Relaxed structures from a DFT study of As on Al's site in AlN (P63mc)

They can include metastable forms, forms that only their symmetry keeps from distorting, and reference structures, such as a clean host or a free molecule. Many lattices were held, and may come from another functional. Learned potentials proposed many of the starting structures, and made any amorphous part.

A supercell with the defect (79 Al, 1 As and 80 N atoms, charge -1, net moment 1 μB), relaxed in HSE06:
160
Lattice="-12.4285 0 0 6.2142 -5.3817 9.9579 -1.5536 13.4542 0" pbc="T T T"
Al -3.104 1.771 0.012
Al -6.218 7.165 0.007
Al -7.757 9.872 0.019
Al -1.576 9.881 0.006
Al -12.429 12.555 0.003
Al -9.327 12.557 0.015
Al -4.675 9.837 0.139
Al -6.244 12.56 0.143
Al -3.072 12.578 0.12
N -4.647 11.667 0.197
N -10.858 -0.9 1.907
N -7.782 -0.898 1.914
N -9.32 1.786 1.89
N -6.221 1.809 1.901
N -3.109 1.79 1.917
N 0.013 1.809 1.892
N -10.868 4.487 1.884
N -7.768 4.478 1.876
N -4.662 4.484 1.899
N -1.557 4.478 1.881
N -9.314 7.179 1.877
N -6.223 7.154 1.902
N -3.102 7.162 1.895
N -0.002 7.176 1.888
N -10.875 9.869 1.89
N -7.762 9.867 1.915
N -1.564 9.868 1.908
N -4.76 -0.841 2.029
N -1.445 -0.834 2.023
N -4.664 9.747 2.028
Al -4.652 11.664 2.281
Al -10.876 0.896 2.486
Al -7.766 0.896 2.491
Al -4.677 0.925 2.539
Al -1.533 0.928 2.533
Al -9.313 3.58 2.46
Al -6.22 3.595 2.487
Al -3.109 3.588 2.487
Al 0 3.592 2.462
Al -10.864 6.286 2.456
Al -7.77 6.266 2.475
Al -4.661 6.279 2.494
Al -1.557 6.266 2.466
Al -6.234 8.936 2.542
Al -3.092 8.939 2.539
Al -9.322 8.973 2.478
Al -0.001 8.978 2.469
Al -10.874 11.659 2.498
Al -7.798 11.657 2.544
Al -1.521 11.661 2.536
N -3.105 -1.796 4.338
N 1.565 6.284 4.344
N -9.321 -1.792 4.401
N -6.233 -1.805 4.432
N 0.022 -1.806 4.428
N -7.767 0.898 4.396
N -4.663 0.922 4.429
N -1.551 0.924 4.426
N 1.552 0.901 4.393
N -9.306 3.579 4.352
N -6.217 3.591 4.391
N -3.111 3.594 4.388
N -0.009 3.588 4.354
N -7.758 6.263 4.357
N -4.658 6.279 4.395
N -1.558 6.267 4.356
N -9.328 8.983 4.36
N -6.236 8.952 4.431
N -3.084 8.951 4.428
N 0.006 8.982 4.36
Al -4.645 -0.907 4.94
Al -1.566 -0.906 4.937
Al 1.56 4.481 4.88
Al 0.002 7.179 4.885
Al -4.661 9.877 4.942
Al -7.772 -0.896 4.996
Al 1.559 -0.894 4.994
Al -9.322 1.798 4.973
Al -6.22 1.802 4.993
Al -3.107 1.806 4.997
Al 0.005 1.808 4.991
Al -7.773 4.49 4.972
Al -4.663 4.487 4.98
Al -1.552 4.483 4.965
Al -9.302 7.185 4.963
Al -6.224 7.162 5
Al -3.098 7.161 4.996
Al -7.783 9.854 5.01
Al -1.54 9.857 4.996
Al 1.559 9.861 4.976
N 1.538 4.384 6.743
N -0.085 7.207 6.751
N -9.15 7.274 6.777
N -6.204 -3.561 6.903
N -3.1 -3.592 6.866
N 0.012 -3.596 6.894
N 3.112 -3.594 6.881
N -7.775 -0.889 6.894
N -4.654 -0.889 6.865
N -1.552 -0.902 6.863
N 1.56 -0.893 6.891
N -6.223 1.801 6.891
N -3.108 1.798 6.893
N -0.002 1.796 6.89
N 3.104 1.8 6.877
N -7.775 4.49 6.877
N -4.664 4.478 6.883
N -1.566 4.474 6.867
N -6.182 7.162 6.894
N -3.098 7.157 6.894
Al -3.106 -1.799 7.445
Al -6.205 -1.78 7.46
Al 0 -1.795 7.456
Al 3.108 -1.803 7.474
Al -7.775 0.903 7.471
Al -4.663 0.897 7.456
Al -1.553 0.888 7.455
Al 1.551 0.902 7.472
Al -6.225 3.597 7.471
Al -3.111 3.588 7.471
Al -0.017 3.593 7.49
Al 3.107 3.595 7.458
Al -7.772 6.302 7.469
Al -4.651 6.273 7.478
Al -1.55 6.257 7.493
Al -6.211 8.966 7.456
Al -3.106 8.96 7.461
Al 0.012 8.965 7.468
Al 3.125 8.955 7.473
As 1.257 6.099 7.62
N -4.658 -4.487 9.366
N -1.552 -4.489 9.369
N 1.559 -4.518 9.372
N 4.663 -4.494 9.383
N -6.213 -1.786 9.365
N -3.108 -1.797 9.355
N 0.004 -1.801 9.36
N 3.104 -1.809 9.374
N -4.663 0.902 9.361
N -1.553 0.89 9.358
N 1.554 0.893 9.371
N 4.651 0.903 9.368
N -6.227 3.597 9.373
N -3.102 3.596 9.37
N 0.005 3.577 9.393
N 3.078 3.606 9.363
N -7.776 6.287 9.381
N -4.66 6.277 9.375
N -1.555 6.287 9.397
Al -6.213 -3.587 9.948
Al -3.107 -3.593 9.947
Al -4.658 -0.896 9.941
Al -1.552 -0.905 9.939
Al 4.656 -0.9 9.944
Al -6.219 1.798 9.946
Al -3.102 1.796 9.94
Al 0.005 -3.596 9.954
Al 1.554 -0.903 9.956
Al 3.098 1.803 9.957
Al -4.663 4.487 9.955
